Relaxed structures: In0.3125Ga0.6875As0.8125Sb0.1875/GaAs0.5625Sb0.4375 on InP(001)

Each layer is strained to the substrate's lattice, and an alloy is one quasirandom cell.

A superlattice of the two layers (As35Ga39In9Sb13), relaxed in r2SCAN:
96
Lattice="8.3226 0 0 0 8.3226 0 0 0 35.054" pbc="T T T"
In 0.006 8.274 0.711
Ga 4.14 0.048 0.812
In 0.043 4.214 0.751
In 4.115 4.108 0.861
As 6.171 8.218 2.216
As 6.272 4.284 2.309
As 2.133 8.308 2.287
As 2.042 4.181 2.429
Ga 1.998 2.052 3.671
In 6.337 2.067 3.672
Ga 2.097 6.274 3.773
Ga 6.225 6.268 3.754
As 0 6.267 5.136
As 0.11 2.066 5.202
Sb 4.068 2.082 5.217
As 4.165 6.254 5.197
Ga 0.04 4.171 6.536
Ga 0.036 8.318 6.544
Ga 4.138 4.25 6.656
Ga 4.138 8.246 6.662
As 6.288 0.071 7.905
As 6.28 4.093 7.92
As 2.054 4.192 8.022
As 2.041 8.297 8.008
Ga 2.017 2.071 9.385
Ga 6.316 2.067 9.357
Ga 2 6.255 9.395
In 6.317 6.255 9.409
As 8.32 2.078 10.803
Sb 4.175 1.997 10.921
As 0.109 6.246 10.888
Sb 4.053 6.32 10.988
In 0.041 0.001 12.439
In 0.036 4.162 12.423
Ga 4.115 0.002 12.637
In 4.142 4.148 12.646
As 6.197 8.209 13.957
As 2.115 0.011 14.094
As 2.019 4.154 14.14
As 6.313 4.274 14.058
In 6.333 2.052 15.423
Ga 2.009 2.088 15.466
Ga 2.069 6.236 15.494
Ga 6.257 6.267 15.5
As 4.153 6.224 16.896
As 0.012 6.252 16.902
As 0.098 2.077 16.97
Sb 4.089 2.091 17.009
Ga 0.016 4.17 18.326
Ga 0.097 8.317 18.285
Ga 4.16 4.279 18.439
Ga 4.06 8.194 18.373
As 2.052 4.193 19.757
As 6.281 4.178 19.78
As 2.048 8.292 19.774
Sb 6.268 8.305 19.785
Ga 2.075 2.09 21.122
Ga 1.984 6.234 21.138
Ga 6.243 2.17 21.249
Ga 6.363 6.148 21.253
As 0.046 2.098 22.568
As 4.109 2.102 22.576
As 0.057 6.224 22.643
Sb 4.129 6.227 22.645
Ga 0.081 0.02 23.966
Ga 0.098 4.139 23.986
Ga 4.061 0.125 24.063
Ga 4.046 4.041 24.085
As 2.038 0.04 25.482
Sb 6.267 0.046 25.504
As 2.038 4.119 25.484
Sb 6.265 4.116 25.502
Ga 2.066 6.223 26.809
Ga 1.981 2.098 26.921
Ga 6.238 6.241 27.007
Ga 6.366 2.082 27.126
As 0.069 2.108 28.494
Sb 4.116 2.092 28.471
Sb 0.051 6.221 28.49
Sb 4.094 6.22 28.481
Ga 0.112 0.113 29.91
Ga 4.027 0.007 30.009
Ga 0.029 4.053 30.026
Ga 4.133 4.14 30.087
As 2.038 0.047 31.432
Sb 6.26 0.029 31.381
As 6.248 4.102 31.428
As 2.071 4.112 31.462
Ga 1.999 6.25 32.726
Ga 6.322 6.151 32.796
Ga 2.082 2.07 32.907
Ga 6.216 2.135 32.951
As 0.025 6.222 34.151
Sb 4.132 6.305 34.249
As 0 2.1 34.263
As 4.141 2.009 34.352
